Relaxed point defects in KLaSiO4 (Pnma)

Each is one defect in a periodic cell, named by the atoms that it adds and removes. Nearby atoms may have rearranged, and its site needn't be the most stable one. Unless it was free, the lattice is the bulk crystal's, which may come from another functional.

One O vacancy (K16La16O63Si16, charge +2), loosely relaxed in r2SCAN:
111
Lattice="0 -6.8995 -11.0107 0 6.8995 -11.0107 11.8872 -6.8995 0" pbc="T T T"
La 9.249 -5.293 -19.353
K 5.962 -3.375 -19.328
La 2.499 -1.97 -19.033
O 0.254 -1.719 -18.618
O 9.772 -7.404 -18.3
O 7.427 -5.199 -17.879
O 3.904 -3.029 -17.458
O 3.781 -0.466 -17.5
O 6.193 -1.669 -17.18
Si 4.624 -1.694 -16.751
K 11.851 -6.826 -16.565
La 8.477 -1.704 -16.612
K 11.855 -10.345 -16.45
La 3.467 -5.186 -16.392
Si 7.278 -5.173 -16.266
K 11.793 -3.326 -16.228
O 5.712 -5.175 -15.799
O 8.069 -3.875 -15.592
O 8.059 -6.444 -15.543
O 4.385 -1.7 -15.156
O 10.317 -8.573 -15.143
O 2.102 0.444 -14.803
O 2.114 -3.88 -14.73
O 2.121 3.002 -14.73
O 11.653 -5.178 -14.38
Si 1.368 -5.159 -13.983
Si 1.356 1.706 -14.025
La 9.365 -5.185 -13.827
K 6.033 -3.404 -13.8
K 5.907 0.039 -13.782
K 5.979 -6.919 -13.73
La 2.505 -1.696 -13.722
Si 10.528 -8.604 -13.54
Si 10.528 -1.663 -13.483
O 0.226 -1.727 -13.144
O 0.238 5.201 -13.141
O 9.74 -9.892 -12.848
O 9.774 -7.338 -12.779
O 9.777 -2.976 -12.81
O 9.814 -0.4 -12.687
O 1.641 -5.166 -12.382
O 1.607 1.668 -12.427
O 7.538 -5.19 -12.331
O 3.917 -3.028 -12.059
O 3.821 -7.23 -12.012
O 3.84 -0.473 -11.964
O 3.767 3.987 -11.912
O 6.225 -1.706 -11.721
O 6.103 -8.585 -11.465
Si 4.662 -1.743 -11.311
K 11.816 -10.43 -11.205
Si 4.499 -8.505 -11.202
La 8.437 -8.654 -11.105
La 8.474 -1.763 -11.08
K 0.01 3.421 -11.068
K 0.017 -6.859 -10.981
K 11.88 -6.927 -11.042
La 3.505 -5.042 -10.973
La 3.431 1.734 -10.988
Si 7.247 1.72 -10.793
Si 7.325 -5.196 -10.727
O 5.668 1.733 -10.375
O 5.736 -5.15 -10.329
O 7.984 0.417 -10.077
O 8.017 -10.816 -10.047
O 8.065 -6.496 -10
O 8.119 -3.939 -9.992
O 10.345 -8.754 -9.673
O 4.456 -1.84 -9.696
O 4.1 -8.367 -9.624
O 10.366 -1.715 -9.63
O 2.152 2.945 -9.254
O 2.1 -3.94 -9.249
O 2.104 0.387 -9.205
O 11.541 -11.932 -8.952
O 11.686 -5.192 -8.948
Si 1.358 1.693 -8.506
K 5.912 -6.889 -8.266
La 9.445 -5.277 -8.32
La 2.712 -1.671 -8.251
K 5.945 -0.004 -8.281
Si 0.854 -4.251 -8.228
K 6.087 -3.489 -8.18
Si 10.582 -8.913 -8.094
Si 10.556 -1.768 -8.024
O 0.308 -2.604 -7.886
O 9.677 -10.032 -7.318
O 10.237 -7.539 -7.277
O 9.819 -3.07 -7.318
O 7.612 -5.341 -6.855
O 1.591 1.768 -6.906
O 1.375 -4.87 -6.84
O 3.882 -2.984 -6.529
O 3.862 -0.437 -6.502
O 6.208 -1.702 -6.153
Si 4.633 -1.716 -5.757
La 8.478 -1.736 -5.566
La 3.388 -5.141 -5.483
K 0.074 0.017 -5.413
Si 7.28 -5.222 -5.268
O 5.678 -5.165 -4.948
O 8.034 -3.924 -4.567
O 7.997 -6.489 -4.474
O 4.367 -1.715 -4.164
O 10.249 -8.474 -4.068
O 2.119 0.46 -3.716
O 11.665 -5.166 -3.329
La 9.348 -5.191 -2.826
K 5.92 -3.422 -2.746
La 2.519 -1.702 -2.675
O 7.473 -5.144 -1.383

One O vacancy (K16La16O63Si16, charge +1, atomic moments summing to 0.3 μB), relaxed in r2SCAN:
111
Lattice="0 -6.8995 -11.0107 0 6.8995 -11.0107 11.8872 -6.8995 0" pbc="T T T"
O 4.369 -1.747 -20.652
La 9.254 -5.282 -19.353
K 5.976 -3.433 -19.275
La 2.532 -1.807 -19.172
O 0.259 -1.743 -18.633
O 9.788 -7.4 -18.296
O 7.457 -5.22 -17.856
O 3.866 -3.011 -17.5
O 3.772 -0.447 -17.474
O 6.169 -1.675 -17.173
Si 4.592 -1.708 -16.76
La 8.445 -1.703 -16.606
K 0.005 0.067 -16.586
K 0.011 -3.445 -16.487
La 3.452 -5.148 -16.422
Si 7.279 -5.176 -16.247
K 11.794 -3.305 -16.201
O 5.707 -5.166 -15.812
O 8.062 -3.875 -15.57
O 8.054 -6.447 -15.519
O 10.338 -8.571 -15.153
O 4.372 -1.741 -15.159
O 2.118 0.453 -14.788
O 2.108 -3.887 -14.723
O 2.122 3.015 -14.727
O 11.66 -5.182 -14.382
Si 1.365 -5.178 -13.994
Si 1.365 1.715 -14.021
La 9.369 -5.183 -13.821
K 5.972 -3.448 -13.755
K 5.887 0.031 -13.782
K 5.958 -6.895 -13.734
La 2.522 -1.708 -13.696
Si 10.544 -8.606 -13.549
Si 10.524 -1.658 -13.479
O 0.236 5.207 -13.167
O 0.238 -1.725 -13.145
O 9.757 -9.898 -12.864
O 9.787 -7.343 -12.789
O 9.787 -2.976 -12.799
O 9.806 -0.402 -12.679
O 1.628 -5.207 -12.395
O 1.605 1.688 -12.42
O 7.551 -5.186 -12.329
O 3.871 -7.312 -11.962
O 3.86 -3.02 -11.987
O 3.842 -0.458 -11.953
O 3.834 3.915 -11.989
O 6.206 -1.723 -11.706
O 6.185 -8.64 -11.649
Si 4.64 -1.741 -11.28
K 11.841 -10.42 -11.206
Si 4.606 -8.615 -11.245
La 8.449 -8.665 -11.114
La 8.463 -1.771 -11.07
K 11.886 -6.918 -11.047
La 3.438 1.747 -10.959
K 0.031 3.469 -11.047
K 11.882 -13.735 -10.923
La 3.45 -5.14 -10.916
Si 7.258 1.712 -10.798
Si 7.31 -5.204 -10.727
O 5.684 1.717 -10.372
O 5.722 -5.169 -10.344
O 8.03 -10.823 -10.057
O 8.001 0.413 -10.078
O 8.052 -6.506 -10.004
O 8.094 -3.943 -9.984
O 10.348 -8.728 -9.663
O 4.462 -1.775 -9.659
O 10.335 -1.732 -9.619
O 2.051 -3.799 -9.257
O 2.08 0.414 -9.24
O 2.135 2.978 -9.224
O 11.668 -5.17 -8.961
O 11.515 -11.85 -8.933
Si 1.342 1.713 -8.511
K 5.891 -6.893 -8.262
La 9.434 -5.264 -8.327
K 5.976 -0.012 -8.273
Si 0.846 -4.186 -8.221
K 6.041 -3.502 -8.185
La 2.69 -1.625 -8.243
Si 10.557 -8.885 -8.078
Si 10.56 -1.778 -8.017
O 0.273 -2.545 -7.828
O 9.631 -10.004 -7.323
O 10.193 -7.51 -7.269
O 9.811 -3.07 -7.301
O 7.604 -5.341 -6.858
O 1.558 1.679 -6.907
O 1.356 -4.802 -6.829
O 3.872 -2.958 -6.522
O 3.891 -0.407 -6.5
O 6.212 -1.71 -6.143
Si 4.633 -1.697 -5.753
La 8.481 -1.731 -5.57
La 3.373 -5.122 -5.505
K 0.072 -0.019 -5.412
Si 7.275 -5.219 -5.271
O 5.673 -5.158 -4.963
O 8.041 -3.925 -4.575
O 7.983 -6.487 -4.473
O 4.366 -1.7 -4.16
O 10.216 -8.47 -4.059
O 2.124 0.452 -3.734
O 11.663 -5.179 -3.353
La 9.35 -5.202 -2.831
K 5.925 -3.446 -2.797
La 2.536 -1.695 -2.652
O 7.48 -5.161 -1.389

One K vacancy (K15La16O64Si16, charge -1), loosely relaxed in r2SCAN:
111
Lattice="0 -6.8995 -11.0107 0 6.8995 -11.0107 11.8872 -6.8995 0" pbc="T T T"
O 4.389 -1.721 -20.677
La 9.389 -5.215 -19.364
K 5.951 -3.445 -19.273
La 2.504 -1.7 -19.22
O 0.236 -1.745 -18.602
O 9.78 -7.36 -18.246
O 7.524 -5.176 -17.862
O 3.844 -3.003 -17.516
O 3.827 -0.441 -17.479
O 6.175 -1.716 -17.177
Si 4.595 -1.727 -16.77
La 8.457 -1.736 -16.61
La 3.42 -5.172 -16.485
K 0.025 0.005 -16.528
Si 7.282 -5.174 -16.26
O 5.697 -5.176 -15.872
O 8.037 -6.452 -15.518
O 8.035 -3.892 -15.527
O 10.271 -1.765 -15.16
O 4.372 -1.741 -15.165
O 10.341 -8.61 -15.106
O 2.095 -3.874 -14.826
O 2.111 0.436 -14.706
O 2.114 3.004 -14.731
O 11.653 -5.186 -14.434
Si 1.354 -5.154 -14.062
Si 1.339 1.729 -14.004
K 5.931 -6.897 -13.769
La 9.388 -5.164 -13.819
K 5.948 -3.46 -13.75
K 5.975 -0.029 -13.774
La 2.511 -1.761 -13.675
Si 10.539 -1.733 -13.556
Si 10.556 -8.633 -13.501
O 0.243 5.18 -13.252
O 0.243 -1.769 -13.078
O 9.726 -0.472 -12.865
O 9.759 -9.906 -12.8
O 9.803 -7.344 -12.774
O 9.831 -3.024 -12.782
O 1.654 -5.103 -12.483
O 7.512 -5.193 -12.368
O 1.547 1.752 -12.397
O 3.87 -7.347 -12.005
O 3.865 -3.003 -11.99
O 3.864 -0.441 -12.002
O 3.845 3.892 -11.993
O 6.199 -8.639 -11.675
O 6.208 -1.72 -11.655
Si 4.618 -8.63 -11.27
Si 4.625 -1.722 -11.264
K 11.767 -10.627 -11.06
La 8.474 -8.625 -11.075
La 8.523 -1.699 -11.088
K 0.002 -0.002 -11.015
La 3.418 1.725 -10.955
K 0.123 3.719 -10.975
La 3.369 -5.202 -10.942
Si 7.264 -5.178 -10.766
Si 7.272 1.728 -10.763
O 5.681 -5.181 -10.375
O 5.69 1.738 -10.357
O 8.042 -10.792 -10.041
O 8.025 -6.46 -10.029
O 8.026 -3.898 -10.04
O 8.018 0.444 -10.028
O 4.374 -1.71 -9.662
O 10.345 -8.657 -9.633
O 10.24 -1.8 -9.544
O 2.088 0.444 -9.255
O 2.168 -6.427 -9.162
O 2.058 -3.874 -9.248
O 2.131 3.004 -9.234
O 11.646 -5.135 -8.952
O 11.648 -12.082 -8.781
Si 1.352 -5.166 -8.475
Si 1.333 1.732 -8.53
La 9.376 -5.142 -8.356
K 5.915 -6.872 -8.254
K 5.944 -3.441 -8.278
K 5.958 -0.005 -8.261
La 2.5 -1.736 -8.206
Si 10.552 -8.632 -8.026
Si 10.535 -1.747 -7.963
O 0.238 -1.715 -7.593
O 9.779 -9.905 -7.296
O 9.779 -7.34 -7.324
O 9.794 -3.028 -7.203
O 7.519 -5.161 -6.862
O 1.617 -5.131 -6.871
O 1.548 1.709 -6.925
O 3.853 -3.009 -6.502
O 3.851 -0.449 -6.509
O 6.191 -1.727 -6.156
Si 4.605 -1.728 -5.767
K 11.863 -6.904 -5.5
K 0.001 -3.448 -5.505
La 8.466 -1.727 -5.545
K 0.003 3.449 -5.509
La 3.433 -5.163 -5.414
Si 7.297 -5.174 -5.257
O 5.716 -5.184 -4.852
O 8.063 -6.459 -4.545
O 8.049 -3.899 -4.511
O 4.362 -1.725 -4.165
O 2.107 0.461 -3.784
O 11.653 -5.156 -3.425
La 9.391 -5.206 -2.807
K 5.936 -3.456 -2.758
La 2.494 -1.685 -2.672
O 7.502 -5.178 -1.356

One La vacancy (K16La15O64Si16, charge -3), loosely relaxed in r2SCAN:
111
Lattice="0 -6.8995 -11.0107 0 6.8995 -11.0107 11.8872 -6.8995 0" pbc="T T T"
O 4.317 -1.962 -20.715
La 9.435 -5.177 -19.356
K 5.991 -3.444 -19.27
La 2.517 -1.734 -19.203
O 0.222 -1.743 -18.611
O 9.794 -7.318 -18.253
O 7.517 -5.174 -17.838
O 1.498 1.725 -17.73
O 3.891 -3.035 -17.507
O 3.833 -0.472 -17.424
O 6.205 -1.695 -17.239
Si 4.642 -1.755 -16.766
La 8.443 -1.732 -16.587
K 0.039 -0.057 -16.473
La 3.413 -5.176 -16.432
Si 7.254 -5.176 -16.236
O 5.681 -5.177 -15.821
O 8.016 -6.464 -15.516
O 8.016 -3.888 -15.516
O 4.468 -1.826 -15.158
O 10.313 -8.642 -15.121
O 10.316 -1.71 -15.122
O 1.995 -3.899 -14.845
O 2.134 0.445 -14.708
O 2.133 3.008 -14.706
O 11.678 -5.174 -14.442
Si 1.151 -5.176 -14.16
Si 1.363 1.726 -13.991
La 9.406 -5.176 -13.878
K 6.008 -0.044 -13.789
La 2.534 -1.781 -13.716
Si 10.566 -8.637 -13.518
K 5.791 -6.728 -13.495
K 5.787 -3.632 -13.49
Si 10.568 -1.716 -13.518
O 0.252 -1.701 -13.119
O 0.254 5.148 -13.121
O 9.813 -9.921 -12.791
O 9.792 -7.358 -12.805
O 9.794 -2.995 -12.805
O 9.813 -0.431 -12.792
O 1.066 -5.176 -12.59
O 7.698 -5.177 -12.39
O 1.519 1.725 -12.382
O 3.959 -0.254 -12.086
O 3.958 3.703 -12.086
O 3.745 -7.581 -12.049
O 3.745 -2.766 -12.047
O 6.191 -8.659 -11.613
O 6.192 -1.695 -11.613
Si 4.577 -8.766 -11.303
Si 4.579 -1.583 -11.301
La 8.489 -8.65 -11.095
La 8.491 -1.701 -11.095
K 11.818 -6.892 -11.003
K 11.817 -3.46 -11.004
K 0.37 -6.936 -10.937
K 0.371 -3.414 -10.937
La 3.438 1.726 -10.92
Si 7.412 -5.176 -10.789
Si 7.299 1.724 -10.743
O 5.876 -5.174 -10.436
O 5.735 1.724 -10.303
O 8.213 -6.462 -10.07
O 8.214 -3.89 -10.072
O 8.069 -10.796 -10.017
O 8.069 0.444 -10.017
O 4.317 -1.49 -9.702
O 10.331 -8.723 -9.613
O 10.332 -1.63 -9.613
O 1.999 0.438 -9.277
O 1.997 3.01 -9.278
O 2.1 -6.523 -8.927
O 11.572 -5.176 -8.855
O 2.1 -3.827 -8.928
O 11.686 -12.075 -8.834
K 5.68 -6.84 -8.495
K 5.684 -3.508 -8.494
Si 1.284 1.724 -8.532
Si 1.384 -5.175 -8.357
La 9.302 -5.176 -8.285
K 5.991 -0.006 -8.258
La 2.517 -1.718 -8.191
Si 10.54 -8.664 -8.011
Si 10.54 -1.687 -8.011
O 0.221 -1.707 -7.6
O 9.734 -7.389 -7.315
O 9.736 -2.964 -7.316
O 9.796 -9.934 -7.242
O 7.403 -5.175 -6.877
O 1.588 1.724 -6.939
O 3.889 -0.417 -6.496
O 3.834 -2.979 -6.413
O 6.206 -1.755 -6.229
Si 4.643 -1.697 -5.756
K 11.867 -6.924 -5.624
K 11.869 -3.425 -5.624
La 8.443 -1.72 -5.576
K 0.041 -3.393 -5.463
La 3.417 -5.175 -5.41
Si 7.255 -5.176 -5.264
O 5.698 -5.177 -4.789
O 8.054 -6.45 -4.559
O 8.053 -3.901 -4.557
O 4.469 -1.626 -4.148
O 11.517 -5.176 -3.798
O 1.994 0.445 -3.835
La 9.435 -5.176 -2.825
K 6.006 -3.411 -2.778
La 2.541 -1.667 -2.699
O 7.531 -5.176 -1.336

One Si vacancy (K16La16O64Si15, charge -4), loosely relaxed in r2SCAN:
111
Lattice="0 -6.8995 -11.0107 0 6.8995 -11.0107 11.8872 -6.8995 0" pbc="T T T"
La 9.453 -5.175 -19.597
La 2.533 -1.55 -19.288
K 5.878 -3.507 -19.183
O 0.244 -1.773 -18.592
O 9.824 -7.343 -18.29
O 7.509 -5.176 -17.875
O 1.622 1.728 -17.591
O 3.889 -3.053 -17.45
O 3.913 -0.477 -17.514
O 6.222 -1.747 -17.104
Si 4.62 -1.752 -16.754
La 8.49 -1.738 -16.566
K 11.855 -10.34 -16.479
K 0.059 0.009 -16.534
La 3.421 -5.175 -16.449
Si 7.292 -5.175 -16.286
O 5.714 -5.174 -15.85
O 8.047 -6.452 -15.527
O 8.046 -3.897 -15.528
O 4.369 -1.731 -15.151
O 10.334 -8.5 -15.097
O 10.331 -1.85 -15.096
O 2.064 -3.889 -14.776
O 2.091 0.424 -14.617
O 2.091 3.027 -14.617
O 11.629 -5.173 -14.423
Si 1.326 -5.175 -14.03
Si 1.312 1.725 -13.964
K 5.952 -6.882 -13.768
La 9.372 -5.174 -13.826
K 5.953 -3.468 -13.767
K 5.928 0.019 -13.823
La 2.549 -1.751 -13.644
Si 10.556 -8.538 -13.494
Si 10.555 -1.811 -13.494
O 0.246 -1.701 -13.106
O 0.245 5.148 -13.107
O 9.748 -9.802 -12.806
O 9.748 -0.547 -12.806
O 9.826 -7.27 -12.722
O 9.824 -3.079 -12.722
O 1.592 -5.175 -12.45
O 7.497 -5.175 -12.339
O 1.451 1.723 -12.345
O 7.384 1.722 -12.289
O 3.949 -7.381 -12.065
O 3.949 -2.97 -12.066
O 3.877 -0.422 -11.99
O 3.875 3.871 -11.99
O 6.254 -8.663 -11.785
O 6.254 -1.687 -11.784
Si 4.685 -8.643 -11.296
Si 4.685 -1.708 -11.296
La 8.452 -8.698 -11.039
K 0.078 -3.414 -11.023
La 8.452 -1.65 -11.039
K 0.035 -0.063 -10.937
La 3.362 1.724 -10.932
K 0.033 3.507 -10.94
La 3.311 -5.174 -10.772
Si 7.272 -5.174 -10.732
Si 7.124 1.724 -10.685
O 10.265 -12.077 -10.509
O 5.718 -5.174 -10.271
O 5.543 1.724 -10.302
O 7.788 -10.749 -9.957
O 8.055 -6.463 -10.023
O 8.056 -3.886 -10.023
O 7.786 0.398 -9.955
O 4.569 -8.672 -9.687
O 4.567 -1.679 -9.687
O 10.306 -8.594 -9.578
O 2.25 -6.832 -9.633
O 2.248 -3.516 -9.636
O 10.308 -1.759 -9.579
O 2.101 0.44 -9.203
O 2.099 3.008 -9.206
O 11.649 -5.177 -8.898
Si 1.348 1.724 -8.481
La 9.384 -5.174 -8.339
La 2.53 -1.903 -8.277
K 5.989 -6.895 -8.197
K 5.99 -3.454 -8.195
K 5.876 0.055 -8.172
Si 10.56 -8.61 -7.979
Si 10.563 -1.742 -7.98
O 0.242 -1.678 -7.581
O 9.824 -9.909 -7.276
O 9.78 -7.335 -7.251
O 9.783 -3.016 -7.25
O 1.528 1.725 -6.871
O 7.659 -5.175 -6.779
O 3.913 -2.973 -6.503
O 3.888 -0.398 -6.438
O 6.222 -1.702 -6.091
Si 4.62 -1.699 -5.742
La 8.491 -1.712 -5.554
K 11.855 -6.91 -5.469
La 3.339 -5.174 -5.475
K 0.058 -3.456 -5.522
Si 7.418 -5.175 -5.164
O 5.834 -5.176 -4.837
O 8.175 -6.465 -4.436
O 8.175 -3.886 -4.436
O 4.367 -1.721 -4.14
O 2.065 0.438 -3.765
O 11.62 -5.176 -3.389
K 5.928 -3.471 -2.812
La 2.549 -1.7 -2.633
La 9.421 -5.174 -2.494
K 0.081 -0.04 -0.011

One interstitial O atom (K16La16O65Si16, charge -2), loosely relaxed in r2SCAN:
113
Lattice="0 -6.8995 -11.0107 0 6.8995 -11.0107 11.8872 -6.8995 0" pbc="T T T"
O 4.323 -1.725 -20.598
K 5.985 -3.404 -19.35
La 9.349 -5.174 -19.34
O 0.089 -1.724 -18.851
La 2.427 -1.729 -18.797
O 9.674 -7.346 -18.307
O 7.495 -5.175 -17.843
O 4.143 -3.057 -17.517
O 4.141 -0.395 -17.516
O 6.405 -1.724 -17.285
Si 4.837 -1.726 -16.811
K 11.825 -6.902 -16.534
La 8.527 -1.724 -16.543
La 3.426 -5.118 -16.447
O 1.868 -1.726 -16.439
Si 7.269 -5.179 -16.236
O 5.7 -5.216 -15.809
O 8.047 -6.457 -15.515
O 8.041 -3.9 -15.512
O 4.679 -1.726 -15.204
O 10.222 -8.622 -15.107
O 10.387 -1.725 -15.067
O 2.026 3.166 -14.785
O 2.205 0.662 -14.651
O 2.202 -4.113 -14.646
O 11.646 -5.14 -14.408
La 2.418 -1.726 -14.27
Si 1.332 -5.34 -13.99
Si 1.335 1.889 -13.992
La 9.382 -5.165 -13.823
K 5.95 -6.923 -13.712
K 5.836 -3.52 -13.696
K 5.839 0.068 -13.696
Si 10.53 -8.625 -13.519
Si 10.567 -1.725 -13.457
O 0.222 -1.726 -13.179
O 0.235 5.174 -12.989
O 9.778 -9.908 -12.771
O 9.779 -7.343 -12.768
O 9.771 -3.009 -12.767
O 9.772 -0.441 -12.767
O 1.518 -5.422 -12.382
O 7.52 -5.166 -12.363
O 1.523 1.97 -12.385
O 3.89 -7.341 -11.953
O 3.742 -3.046 -11.974
O 3.743 -0.403 -11.976
O 3.89 3.892 -11.954
O 6.066 -1.726 -11.695
O 6.205 -8.625 -11.548
Si 4.46 -1.724 -11.308
Si 4.6 -8.624 -11.169
La 8.332 -1.724 -11.164
La 8.487 -8.624 -11.062
K 0.109 -3.448 -11.097
K 0.111 -0.006 -11.096
La 3.385 -5.19 -10.929
La 3.388 1.74 -10.928
Si 7.27 -5.171 -10.764
K 11.875 -3.348 -10.846
K 11.879 -0.108 -10.842
Si 7.271 1.72 -10.765
O 5.69 -5.193 -10.378
O 5.691 1.745 -10.377
O 8.066 -10.81 -10.046
O 8.063 -6.439 -10.044
O 7.996 -3.883 -10.025
O 7.996 0.433 -10.023
O 4.309 -1.725 -9.675
O 10.058 -1.726 -9.651
O 10.362 -8.627 -9.626
O 2.101 -6.454 -9.173
O 2.073 -3.885 -9.21
O 2.075 0.435 -9.207
O 2.098 3.002 -9.175
O 11.627 -12.065 -8.882
O 11.626 -5.189 -8.881
Si 1.329 -5.177 -8.482
Si 1.327 1.726 -8.481
K 5.983 -6.942 -8.337
La 9.347 -5.179 -8.327
K 5.899 -3.462 -8.263
K 5.895 0.016 -8.263
La 2.517 -1.727 -8.173
Si 10.389 -1.725 -8.07
Si 10.561 -8.626 -8.019
O 0.243 -1.726 -7.588
O 9.792 -9.906 -7.294
O 9.79 -7.347 -7.296
O 9.677 -3.006 -7.297
O 1.555 -5.176 -6.877
O 1.553 1.727 -6.876
O 7.494 -5.172 -6.832
O 3.831 -3.011 -6.453
O 3.828 -0.439 -6.451
O 6.159 -1.723 -6.17
Si 4.586 -1.725 -5.726
La 8.411 -1.727 -5.567
K 11.886 -10.353 -5.524
K 11.884 -6.896 -5.525
K 11.825 -3.448 -5.521
La 3.43 -5.229 -5.442
Si 7.27 -5.17 -5.226
O 5.7 -5.135 -4.798
O 8.042 -6.449 -4.502
O 8.046 -3.892 -4.503
O 4.402 -1.727 -4.119
O 2.022 0.282 -3.773
O 11.643 -5.211 -3.396
La 9.38 -5.186 -2.815
K 5.952 -3.429 -2.7
La 2.513 -1.724 -2.602
O 7.521 -5.185 -1.353

One interstitial O atom (K16La16O65Si16, charge -1, atomic moments summing to 0.8 μB), loosely relaxed in r2SCAN:
113
Lattice="0 -6.8995 -11.0107 0 6.8995 -11.0107 11.8872 -6.8995 0" pbc="T T T"
O 4.313 -1.727 -20.62
La 9.351 -5.178 -19.336
K 5.947 -3.436 -19.299
La 2.471 -1.717 -18.982
O 0.149 -1.721 -18.793
O 9.721 -7.343 -18.299
O 7.496 -5.187 -17.851
O 4.001 -3.027 -17.482
O 4.041 -0.396 -17.514
O 6.303 -1.734 -17.233
Si 4.729 -1.711 -16.771
La 8.491 -1.726 -16.561
K 11.839 -6.924 -16.519
K 11.883 -3.463 -16.532
La 3.426 -5.154 -16.438
O 1.901 -1.733 -16.351
Si 7.274 -5.185 -16.245
O 5.7 -5.209 -15.826
O 8.045 -6.463 -15.518
O 8.041 -3.903 -15.521
O 4.583 -1.705 -15.16
O 10.256 -8.624 -15.094
O 10.359 -1.726 -15.09
O 2.057 3.086 -14.768
O 2.168 -4.011 -14.682
O 2.153 0.55 -14.693
O 11.641 -5.165 -14.421
Si 1.336 -5.263 -14
Si 1.33 1.807 -14.006
La 2.492 -1.726 -13.931
La 9.377 -5.176 -13.828
K 5.947 -6.921 -13.726
K 5.903 -3.496 -13.727
K 5.907 0.058 -13.715
Si 10.546 -8.625 -13.501
Si 10.559 -1.726 -13.482
O 0.241 -1.725 -13.132
O 0.238 5.174 -13.04
O 9.792 -9.908 -12.759
O 9.79 -7.342 -12.76
O 9.777 -3.009 -12.775
O 9.777 -0.442 -12.777
O 1.536 -5.316 -12.393
O 7.518 -5.178 -12.361
O 1.533 1.86 -12.399
O 3.858 -7.345 -11.966
O 3.767 -3.02 -12.012
O 3.766 -0.432 -12.011
O 3.86 3.891 -11.967
O 6.104 -1.725 -11.685
O 6.184 -8.624 -11.573
Si 4.51 -1.726 -11.299
Si 4.587 -8.626 -11.2
La 8.474 -8.625 -11.067
La 8.38 -1.724 -11.132
K 0.047 -3.456 -11.042
K 0.044 0.004 -11.04
La 3.397 -5.188 -10.933
K 11.871 -3.385 -10.912
K 11.871 -0.065 -10.913
La 3.393 1.736 -10.935
Si 7.271 -5.175 -10.761
Si 7.269 1.73 -10.757
O 5.687 -5.188 -10.377
O 5.683 1.736 -10.378
O 8.041 -10.797 -10.024
O 8.05 -6.446 -10.033
O 8.006 -3.886 -10.028
O 8.006 0.441 -10.028
O 4.311 -1.727 -9.683
O 10.338 -8.627 -9.615
O 10.139 -1.723 -9.639
O 2.099 -6.465 -9.207
O 2.085 -3.899 -9.214
O 2.086 0.45 -9.215
O 2.102 3.016 -9.201
O 11.632 -12.075 -8.89
O 11.634 -5.174 -8.886
Si 1.331 -5.19 -8.491
Si 1.333 1.739 -8.489
K 5.977 -6.934 -8.304
La 9.35 -5.17 -8.326
K 5.91 -3.458 -8.267
K 5.912 0.002 -8.268
La 2.506 -1.726 -8.174
Si 10.447 -1.723 -8.052
Si 10.548 -8.625 -8.009
O 0.237 -1.724 -7.594
O 9.785 -9.908 -7.286
O 9.783 -7.342 -7.289
O 9.72 -3.004 -7.291
O 1.562 -5.204 -6.887
O 1.564 1.745 -6.885
O 7.497 -5.165 -6.838
O 3.832 -3.011 -6.471
O 3.831 -0.445 -6.471
O 6.168 -1.727 -6.167
Si 4.591 -1.728 -5.742
La 8.435 -1.723 -5.57
K 11.88 -6.891 -5.518
K 11.825 -3.449 -5.511
La 3.43 -5.206 -5.43
Si 7.274 -5.165 -5.232
O 5.702 -5.138 -4.809
O 8.041 -6.447 -4.509
O 8.048 -3.887 -4.507
O 4.384 -1.727 -4.137
O 2.056 0.356 -3.756
O 11.646 -5.188 -3.404
La 9.38 -5.173 -2.814
K 5.951 -3.425 -2.716
La 2.508 -1.729 -2.645
O 7.522 -5.163 -1.346
